Computed properties of AuIn5S4Se4 (P-42m)

This crystal was derived from AgIn5S4Se4 (P-42m; itself a constructed crystal) by replacing Ag by Au.

We optimised the atoms and lattice with plane-wave r2SCAN in our DFT code, keeping the symmetry. We then ran the hybrid HSE06 (our DFT code) on the result. For comparison we relaxed it with PBEsol (our DFT code) and the machine-learned potential PET-OMat-S.

Computing times, on virtual CPUs of a shared AMD EPYC server
Method | k-points | One run
r2SCAN (our DFT code) | 4×4×2 | 60 s on 1 CPU
PBEsol (our DFT code) | 4×4×2 | 32 s on 1 CPU
MS2 (GPAW) | 4×4×2 | not given
HSE06 (our DFT code) | 3×3×1 | 76 s on 1 CPU
DD-r2SCANH (VASP) | 3×3×1 | not given
PET-OMat-S | n/a | under 1 s on 1 CPU
One run is the wall time to compute the 14-atom cell from scratch, at fixed geometry with those k-points, plus any analysis of its bands, orbitals and charges, which differs between methods. One run of DD-r2SCANH (VASP) leaves out the run for its permittivity.

The formation energy's elemental references include the S8 molecule.

The crystal is tetragonal, P-42m (No. 111), with a = 5.749 Å, c = 11.553 Å. Its sites are S 4n (0.237, 0.237, 0.6105); Se 4n (0.271, 0.271, 0.1214); Au 1a (0, 0, 0); In 1b (1/2, 1/2, 1/2), 4m (0, 1/2, 0.2552). Au has 4 Se at 2.61 Å.

Property | Method and value
Band gap (eV) | r2SCAN gives 0.42, HSE06 gives 0.93, PBEsol gives 0.03
Formation energy (eV/atom) | r2SCAN gives −0.630, PBEsol gives −0.457, PET-OMat-S gives −0.477
Volume per atom (Å³) | r2SCAN gives 27.27, PBEsol gives 26.20, PET-OMat-S gives 28.45
Bulk modulus (GPa) | PBEsol gives 31, PET-OMat-S gives 26
Harmonic-mean electron mass (m_e) | r2SCAN gives 0.140
Shear modulus (GPa) | PBEsol gives 14, PET-OMat-S gives 13
Debye temperature from elasticity (K) | PBEsol gives 178, PET-OMat-S gives 172
Highest TO phonon at Γ (cm⁻¹) | r2SCAN gives 319, PBEsol gives 306, PET-OMat-S gives 301

In r2SCAN the gap is indirect; the valence edge is mainly Se p and Au d; the conduction edge is mainly In s and Se p.

At 0 K, r2SCAN finds a vibration that is very soft or unstable, though PBEsol finds no imaginary vibration at the zone centre.